Relaxed surfaces of Zr3P (P42/n)

Miller indices refer to the conventional cell with roughly a = 10.8 Å, c = 5.4 Å. A slab's termination, or an adsorbate's site, needn't be the most stable one. Unless it was free, the lattice is the bulk crystal's, which may come from another functional.

A (120) slab (24 P and 72 Zr atoms), relaxed in r2SCAN:
96
Lattice="5.3723 0 0 0 24.2425 0 0 0 28.8253" pbc="T T F"
Zr 1.427 19.456 7.612
P 2.727 17.126 7.861
Zr 3.873 9.605 8.002
Zr 2.735 0.002 8.243
Zr 4.211 2.873 8.303
Zr 4.131 6.517 8.318
P 5.289 13.945 8.255
Zr 1.346 8.126 8.386
Zr 0.027 16.651 8.366
P 0.1 0.521 8.513
Zr 5.215 22.112 8.504
Zr 1.123 11.457 8.57
Zr 2.596 14.531 8.609
P 2.517 21.625 8.842
Zr 1.624 5.005 9.06
Zr 4.022 19.333 9.167
Zr 3.931 12.127 9.908
Zr 1.509 2.313 10.156
P 2.483 9.883 10.253
Zr 2.524 16.956 10.523
P 0.197 6.699 10.591
Zr 1.164 20.001 10.63
Zr 4.079 0.862 10.78
Zr 4.227 4.259 10.834
Zr 5.237 9.415 10.792
Zr 0.169 14.847 10.793
Zr 1.287 23.375 10.788
Zr 2.841 7.305 11.032
P 5.177 17.543 10.954
P 2.901 14.366 11.332
Zr 3.84 21.924 11.355
Zr 1.436 12.127 11.626
Zr 1.417 4.864 12.333
P 2.872 2.62 12.593
Zr 3.814 19.261 12.617
Zr 2.86 9.694 12.942
P 5.161 23.657 13.019
Zr 4.258 12.706 13.071
Zr 0.139 2.14 13.2
Zr 5.217 7.554 13.194
Zr 4.112 16.128 13.197
Zr 1.259 17.827 13.208
Zr 1.128 21.232 13.348
P 0.213 10.291 13.393
Zr 2.521 0.011 13.508
P 2.487 7.09 13.778
Zr 1.565 14.67 13.784
Zr 3.947 4.849 14.034
Zr 3.947 21.818 14.791
Zr 1.565 11.997 15.041
P 2.487 19.577 15.048
Zr 2.521 2.413 15.317
P 0.213 16.376 15.432
Zr 1.128 5.435 15.477
Zr 0.139 0.284 15.625
Zr 1.259 8.84 15.617
Zr 4.112 10.539 15.628
Zr 5.217 19.113 15.632
P 5.161 3.009 15.807
Zr 4.258 13.961 15.755
Zr 2.86 16.973 15.883
Zr 3.814 7.405 16.208
P 2.872 24.047 16.232
Zr 1.417 21.803 16.492
Zr 1.436 14.54 17.199
Zr 3.84 4.743 17.47
P 2.901 12.301 17.493
Zr 2.841 19.362 17.793
P 5.177 9.124 17.871
Zr 4.079 1.563 18.046
Zr 1.287 3.292 18.037
Zr 0.169 11.82 18.032
Zr 5.237 17.252 18.033
Zr 4.227 22.407 17.991
Zr 1.164 6.665 18.195
P 0.197 19.968 18.235
Zr 2.524 9.71 18.303
P 2.483 16.784 18.572
Zr 1.509 0.112 18.67
Zr 3.931 14.54 18.917
Zr 4.022 7.334 19.658
Zr 1.624 21.662 19.765
P 2.517 5.041 19.984
Zr 2.596 12.135 20.216
P 0.1 1.904 20.313
Zr 5.215 4.554 20.321
Zr 1.123 15.21 20.255
Zr 1.346 18.54 20.44
Zr 0.027 10.016 20.459
Zr 4.131 20.149 20.507
Zr 4.211 23.794 20.523
Zr 2.735 2.422 20.583
P 5.289 12.722 20.57
Zr 3.873 17.062 20.823
P 2.727 9.541 20.964
Zr 1.427 7.211 21.214

A (100) slab (8 P and 24 Zr atoms), relaxed in r2SCAN:
32
Lattice="5.3723 0 0 0 10.8416 0 0 0 25.2389" pbc="T T F"
Zr 2.537 9.764 7.713
P 5.168 10.318 7.725
Zr 1.069 3.768 8.292
Zr 3.921 1.81 8.395
Zr 0.171 7.848 8.72
Zr 3.898 5.075 9.112
P 2.867 7.691 9.361
Zr 1.286 0.788 9.536
Zr 4.117 10.073 10.337
P 2.526 3.16 10.393
Zr 1.376 5.787 10.626
Zr 5.253 2.979 11.086
Zr 1.509 9.031 11.447
Zr 4.231 6.992 11.647
P 0.203 0.481 12.206
Zr 2.847 1.232 12.339
Zr 2.847 4.189 12.9
P 0.203 4.94 13.033
Zr 4.231 9.27 13.592
Zr 1.509 7.232 13.792
Zr 5.253 2.442 14.153
Zr 1.376 10.476 14.613
P 2.526 2.261 14.846
Zr 4.117 6.19 14.902
Zr 1.286 4.632 15.703
P 2.867 8.571 15.878
Zr 3.898 0.346 16.127
Zr 0.171 8.415 16.519
Zr 3.921 3.611 16.844
Zr 1.069 1.653 16.947
P 5.168 5.945 17.514
Zr 2.537 6.498 17.526

A (001) slab (16 P and 48 Zr atoms), relaxed in r2SCAN:
64
Lattice="10.8416 0 0 0 10.8416 0 0 0 26.1499" pbc="T T F"
P 6.068 7.704 7.666
P 10.195 8.559 7.666
Zr 8.453 6.616 8.06
Zr 7.81 9.647 8.06
Zr 4.657 5.804 8.827
Zr 0.763 10.458 8.827
Zr 1.445 7.315 8.955
Zr 3.976 8.947 8.955
Zr 5.878 0.882 9.07
Zr 10.384 4.538 9.07
Zr 9.055 1.584 9.429
Zr 7.208 3.836 9.429
P 3.134 0.534 10.062
P 2.287 4.887 10.062
Zr 6.654 7.805 10.327
Zr 9.609 8.458 10.327
Zr 1.149 2.449 10.593
Zr 4.272 2.971 10.593
P 8.605 5.887 10.637
P 7.658 10.375 10.637
Zr 3.633 6.957 11.401
Zr 1.788 9.306 11.401
Zr 0.395 6.145 11.573
Zr 5.026 10.118 11.573
Zr 10.095 0.38 11.814
Zr 6.168 5.041 11.814
Zr 6.942 1.789 11.907
Zr 9.32 3.632 11.907
Zr 2.994 1.227 12.885
Zr 2.427 4.194 12.885
P 5.864 7.7 12.876
P 10.399 8.562 12.876
P 0.443 2.279 13.274
P 4.978 3.141 13.274
Zr 8.415 6.648 13.265
Zr 7.848 9.615 13.265
Zr 1.522 7.21 14.243
Zr 3.899 9.052 14.243
Zr 4.674 5.801 14.336
Zr 0.747 10.462 14.336
Zr 5.816 0.724 14.576
Zr 10.447 4.697 14.576
Zr 9.054 1.536 14.749
Zr 7.209 3.885 14.749
P 3.184 0.467 15.513
P 2.237 4.954 15.513
Zr 6.57 7.87 15.557
Zr 9.693 8.392 15.557
Zr 1.233 2.384 15.823
Zr 4.188 3.037 15.823
P 8.555 5.954 16.088
P 7.708 10.308 16.088
Zr 3.634 7.005 16.721
Zr 1.787 9.257 16.721
Zr 0.458 6.303 17.079
Zr 4.963 9.959 17.079
Zr 6.866 1.894 17.195
Zr 9.396 3.526 17.195
Zr 10.078 0.383 17.323
Zr 6.184 5.037 17.323
Zr 3.032 1.195 18.089
Zr 2.389 4.226 18.089
P 0.647 2.283 18.484
P 4.774 3.138 18.484

A (411) slab (40 P and 120 Zr atoms), relaxed in r2SCAN:
160
Lattice="12.0997 0 0 2.5583 22.0973 0 0 0 26.0818" pbc="T T F"
P 1.501 1.043 7.505
Zr 9.716 5.352 7.701
Zr 9.447 8.939 7.75
Zr 12.253 6.622 7.858
P 9.999 16.084 7.881
Zr 5.471 7.978 7.966
Zr 6.541 19.122 8.039
Zr 12.221 3.339 8.062
P 14.119 18.331 8.068
P 8.134 11.242 8.231
Zr 11.052 0.664 8.252
Zr 3.325 2.928 8.285
Zr 2.418 9.153 8.311
Zr 5.354 10.959 8.284
Zr 12.555 11.595 8.253
Zr 6.356 21.974 8.328
Zr 8.587 2.468 8.404
Zr 6.343 4.652 8.372
Zr 9.783 13.492 8.401
Zr 4.458 14.224 8.396
Zr 3.403 20.576 8.388
Zr 7.419 15.928 8.549
P 1.759 13.943 8.599
Zr 9.62 21.767 8.715
Zr 3.394 6.04 8.835
P 7.865 6.946 8.75
Zr 12.517 16.39 8.822
P 11.872 9.08 8.947
P 5.755 2.003 8.974
Zr 4.364 17.354 9.041
Zr 9.557 18.496 8.952
Zr 12.308 20.001 9.056
P 11.283 5.256 9.902
Zr 7.039 13.02 9.896
Zr 7.317 9.346 10.008
Zr 10.059 10.794 10.138
Zr 3.096 12.042 10.067
P 7.736 20.344 10.068
P 9.209 0.397 10.217
Zr 1.618 1.201 10.219
Zr 9.992 7.603 10.316
Zr 8.563 4.81 10.531
P 5.621 15.462 10.506
Zr 1.553 4.205 10.636
Zr 1.099 7.239 10.612
Zr 4.061 8.805 10.623
Zr 12.082 13.371 10.563
Zr 9.935 15.715 10.566
Zr 10.685 2.648 10.717
Zr 6.082 6.579 10.718
Zr 2.79 15.182 10.705
Zr 7.237 17.79 10.798
P 11.499 18.044 10.81
Zr 2.223 18.404 10.784
Zr 5.089 20.136 10.783
Zr 4.713 3.832 10.969
Zr 13.116 10.226 11.11
P 5.478 11.095 11.087
Zr 4.694 0.654 11.195
Zr 7.363 2.051 11.296
P 9.452 13.203 11.267
Zr 10.167 20.539 11.346
Zr 14.129 21.536 11.286
P 3.419 6.206 11.514
P 8.886 9.436 12.238
Zr 4.9 13.575 12.339
Zr 7.55 15.011 12.432
Zr 12.724 16.234 12.426
Zr 4.619 17.242 12.383
P 2.831 2.41 12.45
P 6.845 4.56 12.602
Zr 11.318 5.46 12.605
Zr 7.569 11.821 12.715
Zr 9.68 17.585 12.894
P 3.294 19.681 12.905
Zr 7.517 19.985 12.89
Zr 11.233 8.417 13.046
Zr 6.192 9.052 12.99
Zr 10.754 11.431 13.035
Zr 1.637 12.988 13.003
Zr 12.529 19.328 13.013
Zr 9.458 0.52 13.069
Zr 8.251 6.86 13.079
Zr 3.695 10.796 13.092
P 6.593 0.167 13.177
Zr 12.307 2.263 13.188
Zr 4.929 21.961 13.192
Zr 2.318 8.027 13.367
Zr 10.669 14.388 13.477
P 3.042 15.288 13.48
P 7.056 17.438 13.632
Zr 5.268 2.606 13.699
Zr 9.263 3.614 13.655
Zr 2.338 4.837 13.65
Zr 4.987 6.273 13.743
P 13.101 10.412 13.844
P 6.468 13.642 14.567
Zr 14.378 21.406 14.735
P 12.535 6.645 14.815
Zr 2.524 17.797 14.786
Zr 10.417 20.409 14.796
Zr 5.194 19.194 14.887
P 4.409 8.753 14.995
Zr 8.871 9.622 14.972
Zr 5.174 16.016 15.113
Zr 7.664 1.444 15.298
P 10.488 1.804 15.272
Zr 2.651 2.058 15.283
Zr 7.357 21.809 15.299
Zr 7.098 4.666 15.376
Zr 3.805 13.269 15.364
Zr 8.335 15.643 15.446
Zr 11.302 17.2 15.365
Zr 12.052 4.133 15.516
Zr 9.905 6.477 15.519
Zr 5.826 11.043 15.459
Zr 8.788 12.609 15.469
P 4.267 4.386 15.576
Zr 13.424 15.038 15.55
Zr 11.995 12.245 15.766
Zr 11.928 9.054 15.944
Zr 8.269 18.647 15.863
P 12.778 19.451 15.865
Zr 6.791 7.806 16.015
P 4.71 21.601 16.014
Zr 2.57 10.502 16.074
Zr 2.849 6.828 16.186
P 10.704 14.592 16.18
Zr 5.523 2.493 17.041
Zr 12.237 21.945 17.026
Zr 0.33 1.352 17.13
P 10.115 10.768 17.135
P 4.132 17.845 17.108
Zr 6.494 13.808 17.247
Zr 9.47 3.458 17.259
P 2.022 12.902 17.332
Zr 2.825 20.179 17.367
Zr 2.468 3.92 17.533
P 8.128 5.905 17.482
Zr 5.429 5.624 17.686
Zr 12.204 6.356 17.681
Zr 3.544 15.195 17.71
Zr 13.4 17.38 17.677
Zr 9.043 21.369 17.694
Zr 9.432 8.252 17.829
Zr 4.534 8.889 17.798
Zr 7.469 10.695 17.771
Zr 6.562 16.92 17.797
Zr 10.935 19.184 17.83
Zr 6.089 19.971 17.753
P 1.753 8.606 17.851
Zr 3.346 0.726 18.042
P 7.868 1.517 18.014
Zr 9.766 16.509 18.02
Zr 4.417 11.87 18.116
P 11.988 3.764 18.201
Zr 9.734 13.226 18.223
Zr 12.54 10.909 18.332
Zr 12.271 14.496 18.38
P 8.386 18.805 18.577

A (101) slab (24 P and 72 Zr atoms), relaxed in r2SCAN:
96
Lattice="10.8416 0 0 0 12.0997 0 0 0 28.9946" pbc="T T F"
P 2.334 0.872 7.715
Zr 7.197 9.26 7.691
Zr 7.892 6.172 7.951
Zr 1.624 3.448 8.079
Zr 4.765 2.122 8.339
Zr 10.009 8.084 8.299
Zr 4.191 11.11 8.37
P 10.39 5.298 8.479
Zr 10.542 0.974 8.691
Zr 1.343 10.595 8.66
P 5.985 4.507 8.849
Zr 5.085 7.175 8.762
Zr 7.145 0.232 9.001
Zr 8.498 3.443 9.094
Zr 1.722 6.555 9.474
P 3.192 8.95 9.655
P 7.712 7.934 9.835
Zr 9.072 10.362 10.084
Zr 2.46 1.395 10.347
Zr 3.641 4.448 10.317
Zr 5.809 9.686 10.414
P 4.949 0.292 10.518
Zr 0.373 3.642 10.629
Zr 9.623 6.323 10.896
P 0.505 11.626 10.927
Zr 6.211 2.603 10.958
Zr 6.627 5.812 11.134
Zr 0.728 8.722 11.085
Zr 9.282 1.283 11.442
P 8.58 3.91 11.714
Zr 3.024 10.778 11.662
Zr 3.908 7.488 11.793
Zr 6.959 11.755 12.336
P 2.28 3.255 12.485
Zr 7.832 8.468 12.539
Zr 1.557 5.883 12.673
Zr 4.208 1.345 13.045
Zr 10.087 10.543 13.043
Zr 4.661 4.531 13.185
Zr 1.247 0.823 13.307
P 10.357 7.695 13.276
Zr 10.466 3.442 13.57
P 5.887 6.884 13.663
Zr 5.04 9.567 13.698
Zr 7.218 2.688 13.814
Zr 8.416 5.782 13.828
Zr 1.788 8.929 14.159
P 7.683 10.318 14.534
P 3.158 11.323 14.461
Zr 9.053 0.613 14.836
Zr 2.426 3.76 15.167
Zr 3.624 6.853 15.181
P 4.955 2.658 15.332
Zr 5.801 12.074 15.297
Zr 0.376 6.099 15.425
P 0.485 1.846 15.719
Zr 9.595 8.719 15.687
Zr 6.18 5.01 15.81
Zr 6.634 8.196 15.95
Zr 0.754 11.098 15.951
Zr 9.284 3.659 16.322
Zr 3.01 1.073 16.455
P 8.562 6.287 16.51
Zr 3.883 9.887 16.659
Zr 6.933 2.054 17.201
P 2.262 5.631 17.281
Zr 7.817 10.863 17.333
Zr 1.559 8.258 17.553
Zr 10.114 0.819 17.91
Zr 4.215 3.729 17.861
Zr 4.631 6.938 18.037
Zr 1.219 3.218 18.098
P 10.336 10.015 18.067
Zr 10.468 5.899 18.366
P 5.892 9.249 18.476
Zr 8.381 8.146 18.648
Zr 5.032 11.955 18.581
Zr 7.2 5.093 18.677
Zr 1.77 11.279 18.91
P 3.13 1.608 19.16
P 7.65 0.591 19.34
Zr 9.119 2.986 19.521
Zr 2.343 6.098 19.901
Zr 3.696 9.31 19.994
P 4.857 5.034 20.145
Zr 5.757 2.366 20.233
Zr 0.299 8.568 20.303
Zr 9.499 11.046 20.335
P 0.452 4.243 20.516
Zr 6.651 10.531 20.625
Zr 0.832 1.458 20.696
Zr 6.077 7.419 20.656
Zr 9.217 6.093 20.915
Zr 2.95 3.37 21.044
Zr 3.645 0.281 21.303
P 8.507 8.669 21.28

A (210) slab (24 P and 72 Zr atoms), relaxed in r2SCAN with the first 44 atoms held:
96
Lattice="5.3723 0 0 0 24.2425 0 0 0 30.2185" pbc="T T F"
Zr 0.156 3.242 11.858
Zr 1.548 16.057 11.868
Zr 3.824 8.186 12.349
Zr 5.216 21 12.359
Zr 1.425 12.799 12.624
P 5.17 5.837 12.722
Zr 1.261 23.727 12.786
Zr 2.53 5.099 12.926
Zr 4.234 14.305 13.022
P 2.484 21.205 13.096
P 2.484 10.311 13.545
Zr 4.234 17.21 13.619
Zr 2.53 2.174 13.715
P 5.17 1.436 13.919
Zr 1.261 7.789 13.854
Zr 1.425 18.716 14.017
Zr 5.216 10.515 14.282
Zr 3.824 23.329 14.292
Zr 0.156 4.031 14.783
Zr 1.548 15.459 14.773
Zr 3.947 20.072 15.048
P 0.203 13.109 15.146
Zr 4.111 6.757 15.211
Zr 2.842 12.372 15.35
Zr 1.138 21.578 15.446
P 2.889 4.235 15.521
Zr 1.138 0.24 16.044
P 2.889 17.584 15.969
Zr 2.842 9.447 16.139
P 0.203 8.709 16.343
Zr 4.111 15.061 16.279
Zr 3.947 1.746 16.441
Zr 1.548 6.36 16.717
Zr 0.156 17.788 16.707
Zr 5.216 11.303 17.207
Zr 3.824 22.731 17.197
Zr 1.425 3.102 17.473
Zr 1.261 14.03 17.635
P 5.17 20.382 17.571
Zr 2.53 19.644 17.775
Zr 4.234 4.608 17.87
P 2.484 11.508 17.945
P 2.484 0.614 18.393
Zr 4.234 7.513 18.468
Zr 5.178 6.485 7.727
Zr 3.872 17.846 7.796
P 5.157 15.511 7.948
Zr 1.224 9.022 8.02
Zr 2.539 14.897 8.197
P 2.438 6.665 8.284
P 2.643 19.975 8.774
Zr 4.326 2.624 9.002
Zr 2.569 11.821 8.972
Zr 1.259 17.478 9.03
Zr 1.468 4.227 9.135
P 5.23 11.116 9.063
Zr 3.863 8.781 9.432
Zr 5.343 20.179 9.409
Zr 0.128 13.672 9.834
Zr 1.451 0.978 9.962
Zr 3.981 5.497 10.204
P 0.161 22.778 10.316
Zr 4.142 16.433 10.452
Zr 2.788 22.072 10.474
Zr 1.132 7.052 10.616
P 2.872 13.913 10.656
P 2.869 3.051 11.139
Zr 1.158 9.927 11.192
Zr 2.863 19.151 11.315
Zr 4.087 0.519 11.394
P 0.232 18.436 11.505
Zr 3.968 11.453 11.608
Zr 2.553 16.72 18.575
Zr 1.247 22.322 18.676
P 5.164 15.981 18.75
Zr 1.382 9.045 18.872
Zr 5.254 0.848 19.236
Zr 3.848 13.629 19.242
Zr 1.501 5.759 19.637
Zr 0.101 18.566 19.623
Zr 3.885 10.308 19.93
P 0.141 3.411 20
Zr 2.8 2.696 20.099
Zr 0.994 11.89 20.11
Zr 4.078 21.327 20.069
P 2.853 18.788 20.308
P 2.926 7.863 20.8
Zr 1.244 14.974 20.764
Zr 2.82 23.933 20.888
Zr 4.145 5.506 21.045
P 0.247 23.245 21.143
Zr 4.031 16.38 21.308
Zr 0.183 8.06 21.352
Zr 1.458 20.828 21.501
Zr 1.463 17.667 22.278
Zr 4.265 19.291 22.427

A (111) slab (24 P and 72 Zr atoms), relaxed in r2SCAN:
96
Lattice="12.0997 0 0 2.3853 11.8622 0 0 0 28.0248" pbc="T T F"
Zr 11.57 4.871 7.771
Zr 4.186 7.76 8.042
P 11.89 2.178 8.07
Zr 8.639 6.127 8.141
Zr 2.398 3.116 8.233
P 6.816 8.051 8.376
Zr 3.675 11.85 8.409
P 4.129 5.09 8.467
Zr 11.099 7.996 8.574
Zr 8.623 10.081 8.724
P 11.265 10.741 8.721
Zr 4.519 0.746 8.898
Zr 9.528 3.259 8.86
Zr 13.728 9.555 9.115
Zr 6.201 3.538 9.258
Zr 1.701 6.132 9.277
Zr 10.738 0.493 9.938
Zr 5.533 9.787 9.975
Zr 7.556 0.868 10.073
Zr 5.761 6.336 10.242
Zr 12.474 3.358 10.476
P 8.181 5.041 10.523
Zr 10.795 5.811 10.641
Zr 8.442 7.92 10.64
Zr 2.531 1.031 10.928
P 12.604 7.897 10.938
P 3.15 10.859 10.9
Zr 3.617 4.029 10.981
Zr 3.386 8.065 11.208
Zr 10.706 9.89 11.213
P 5.249 1.812 11.255
Zr 7.671 10.987 11.688
Zr 9.401 2.949 11.868
P 9.434 0.269 12.341
Zr 6.318 4.083 12.39
Zr 1.565 5.895 12.394
Zr 13.405 9.891 12.631
Zr 12.146 1.064 12.693
P 4.409 6.06 12.696
P 1.794 3.102 12.793
Zr 8.64 6.034 13.013
Zr 6.219 8.155 13.011
P 8.839 8.902 13.117
Zr 4.578 10.609 13.197
Zr 7.114 1.207 13.254
Zr 11.269 7.615 13.42
Zr 11.475 4.211 13.622
Zr 3.923 1.565 13.653
Zr 3.183 7.793 14.402
Zr 10.735 10.439 14.371
Zr 3.389 4.389 14.604
Zr 10.08 1.395 14.827
Zr 7.544 10.797 14.77
P 5.819 3.102 14.907
Zr 8.439 3.849 15.014
Zr 6.018 5.97 15.012
P 12.864 8.901 15.232
P 10.249 5.944 15.329
Zr 2.512 10.94 15.332
Zr 1.253 2.113 15.394
Zr 13.093 6.108 15.631
Zr 8.34 7.921 15.635
P 5.224 11.735 15.684
Zr 5.257 9.055 16.157
Zr 6.987 1.017 16.336
Zr 3.952 2.114 16.811
Zr 11.272 3.938 16.817
P 9.409 10.192 16.77
Zr 11.041 7.975 17.044
P 11.508 1.145 17.124
P 2.054 4.107 17.087
Zr 12.127 10.973 17.097
Zr 6.216 4.084 17.384
Zr 3.863 6.193 17.384
P 6.477 6.963 17.502
Zr 2.184 8.646 17.549
Zr 8.897 5.668 17.783
Zr 7.102 11.136 17.952
Zr 9.125 2.217 18.05
Zr 3.92 11.511 18.086
Zr 12.957 5.872 18.747
Zr 8.457 8.466 18.767
Zr 0.93 2.449 18.909
Zr 10.139 11.258 19.126
Zr 5.13 8.745 19.165
P 3.393 1.262 19.304
Zr 6.035 1.923 19.301
Zr 3.559 4.008 19.451
Zr 10.983 0.154 19.615
P 7.842 3.953 19.649
P 10.529 6.913 19.558
Zr 12.26 8.888 19.792
Zr 6.019 5.877 19.884
Zr 10.472 4.244 19.983
P 2.768 9.825 19.955
Zr 3.088 7.133 20.254

A (310) slab (24 P and 72 Zr atoms), relaxed in r2SCAN:
96
Lattice="5.3723 0 0 0 34.2841 0 0 0 25.7066" pbc="T T F"
Zr 0.227 12.187 7.764
Zr 5.145 29.329 7.764
P 2.964 12.292 8.343
P 2.408 29.434 8.343
Zr 1.102 8.22 8.413
Zr 4.165 14.658 8.406
Zr 4.271 25.362 8.413
Zr 1.207 31.8 8.406
Zr 3.946 9.759 8.791
Zr 1.427 26.901 8.791
Zr 3.949 6.435 9.116
Zr 1.423 23.577 9.116
P 5.135 3.984 9.154
P 0.237 21.126 9.154
Zr 2.556 3.266 9.288
Zr 2.817 20.408 9.288
Zr 2.572 0.139 9.688
P 0.135 16.563 9.749
Zr 2.8 17.281 9.688
P 5.237 33.705 9.749
Zr 1.522 14.214 9.793
Zr 3.851 31.356 9.793
Zr 1.43 10.865 10.065
Zr 3.942 28.007 10.065
Zr 1.313 5.747 10.461
Zr 4.06 22.889 10.461
P 2.551 8.308 10.594
P 2.822 25.45 10.594
Zr 4.276 12.341 10.698
Zr 1.097 29.483 10.698
Zr 0.105 1.878 10.77
Zr 5.267 19.02 10.77
Zr 5.275 8.377 11.305
Zr 0.097 25.519 11.305
P 2.861 1.988 11.609
P 2.511 19.13 11.609
Zr 4.127 4.552 11.717
Zr 4.208 15.085 11.71
Zr 1.245 21.694 11.717
Zr 1.165 32.227 11.71
Zr 1.413 16.546 12.294
Zr 3.959 33.688 12.294
P 0.229 10.814 12.612
Zr 1.521 13.218 12.626
P 5.143 27.956 12.612
Zr 3.851 30.36 12.626
Zr 2.859 10.058 12.697
Zr 2.513 27.2 12.697
Zr 2.859 7.084 13.01
Zr 2.513 24.226 13.01
Zr 1.521 3.924 13.08
P 0.229 6.328 13.095
Zr 3.851 21.066 13.08
P 5.143 23.47 13.095
Zr 1.413 0.597 13.413
Zr 3.959 17.739 13.413
Zr 4.208 2.057 13.997
Zr 4.127 12.591 13.989
Zr 1.165 19.2 13.997
Zr 1.245 29.733 13.989
P 2.861 15.154 14.098
P 2.511 32.296 14.098
Zr 5.275 8.765 14.402
Zr 0.097 25.907 14.402
Zr 0.105 15.264 14.937
Zr 5.267 32.406 14.937
Zr 4.276 4.801 15.009
Zr 1.097 21.943 15.009
P 2.551 8.834 15.113
P 2.822 25.976 15.113
Zr 1.313 11.395 15.245
Zr 4.06 28.538 15.245
Zr 1.43 6.277 15.642
Zr 3.942 23.419 15.642
Zr 1.522 2.929 15.914
Zr 3.851 20.071 15.914
P 0.135 0.579 15.958
Zr 2.572 17.003 16.019
P 5.237 17.721 15.958
Zr 2.8 34.145 16.019
Zr 2.556 13.876 16.418
Zr 2.817 31.018 16.418
Zr 3.949 10.707 16.591
P 5.135 13.158 16.553
Zr 1.423 27.85 16.591
P 0.237 30.3 16.553
Zr 3.946 7.383 16.916
Zr 1.427 24.525 16.916
Zr 4.165 2.484 17.301
Zr 1.102 8.922 17.293
Zr 1.207 19.626 17.301
Zr 4.271 26.064 17.293
P 2.964 4.85 17.364
P 2.408 21.992 17.364
Zr 0.227 4.955 17.942
Zr 5.145 22.097 17.942

A (130) slab (24 P and 72 Zr atoms), relaxed in r2SCAN:
96
Lattice="5.3723 0 0 0 34.2841 0 0 0 27.2031" pbc="T T F"
Zr 2.834 25.282 7.808
Zr 1.437 20.524 7.868
P 0.226 25.847 7.973
Zr 5.256 23.24 8.345
P 2.73 18.273 8.469
P 2.543 22.816 8.792
Zr 0.027 17.879 9.047
P 5.278 15.211 9.307
Zr 1.464 27.848 9.303
Zr 4.026 20.623 9.441
Zr 3.909 10.914 9.521
Zr 2.59 15.823 9.595
Zr 4.29 29.728 9.757
Zr 1.119 12.804 9.874
Zr 1.365 9.502 10.06
Zr 4.097 26.511 10.091
Zr 4.152 7.883 10.163
Zr 1.284 24.826 10.433
Zr 4.215 4.213 10.571
Zr 1.157 21.492 10.793
Zr 2.712 1.345 10.908
Zr 1.461 30.727 10.907
P 0.073 1.879 11.087
Zr 1.642 6.462 11.08
Zr 2.509 18.481 11.128
Zr 3.947 13.636 11.183
Zr 3.861 23.48 11.199
Zr 5.133 33.489 11.342
P 5.161 19.119 11.488
P 2.848 28.524 11.593
P 2.502 11.454 11.731
Zr 0.15 16.448 11.717
P 2.455 33.141 11.892
Zr 0.119 28.148 12.203
Zr 5.252 11.056 12.309
P 2.883 16.029 12.315
P 0.221 8.329 12.392
Zr 1.507 3.906 12.478
P 5.175 25.437 12.575
Zr 3.978 30.957 12.581
Zr 2.876 8.972 12.762
Zr 4.25 5.923 12.906
Zr 1.43 13.844 12.861
Zr 3.805 21.07 12.901
Zr 2.531 26.116 12.909
Zr 4.061 2.542 13.286
Zr 1.136 23.078 13.32
Zr 1.234 0.824 13.523
Zr 1.234 19.746 13.68
Zr 4.061 18.029 13.917
Zr 1.136 31.776 13.883
Zr 1.43 6.727 14.342
Zr 4.25 14.647 14.297
Zr 2.531 28.738 14.294
Zr 3.805 33.785 14.302
Zr 2.876 11.598 14.441
Zr 3.978 23.897 14.622
P 5.175 29.417 14.628
Zr 1.507 16.664 14.725
P 0.221 12.241 14.811
P 2.883 4.542 14.888
Zr 5.252 9.514 14.894
Zr 0.119 26.706 15
P 2.455 21.713 15.311
Zr 0.15 4.123 15.486
P 2.502 9.116 15.472
P 2.848 26.33 15.61
P 5.161 1.451 15.715
Zr 5.133 21.366 15.861
Zr 3.947 6.935 16.02
Zr 3.861 31.375 16.004
Zr 2.509 2.089 16.075
Zr 1.642 14.109 16.123
P 0.073 18.691 16.116
Zr 2.712 19.225 16.295
Zr 1.461 24.128 16.296
Zr 1.157 33.362 16.41
Zr 4.215 16.358 16.632
Zr 1.284 30.029 16.77
Zr 4.152 12.687 17.04
Zr 1.365 11.069 17.143
Zr 4.097 28.343 17.112
Zr 1.119 7.766 17.329
Zr 4.29 25.127 17.446
Zr 2.59 4.747 17.608
Zr 3.909 9.656 17.682
Zr 4.026 34.231 17.762
P 5.278 5.36 17.896
Zr 1.464 27.007 17.9
Zr 0.027 2.692 18.156
P 2.543 32.038 18.411
P 2.73 2.297 18.735
Zr 5.256 31.615 18.858
P 0.226 29.008 19.23
Zr 1.437 0.046 19.335
Zr 2.834 29.573 19.395
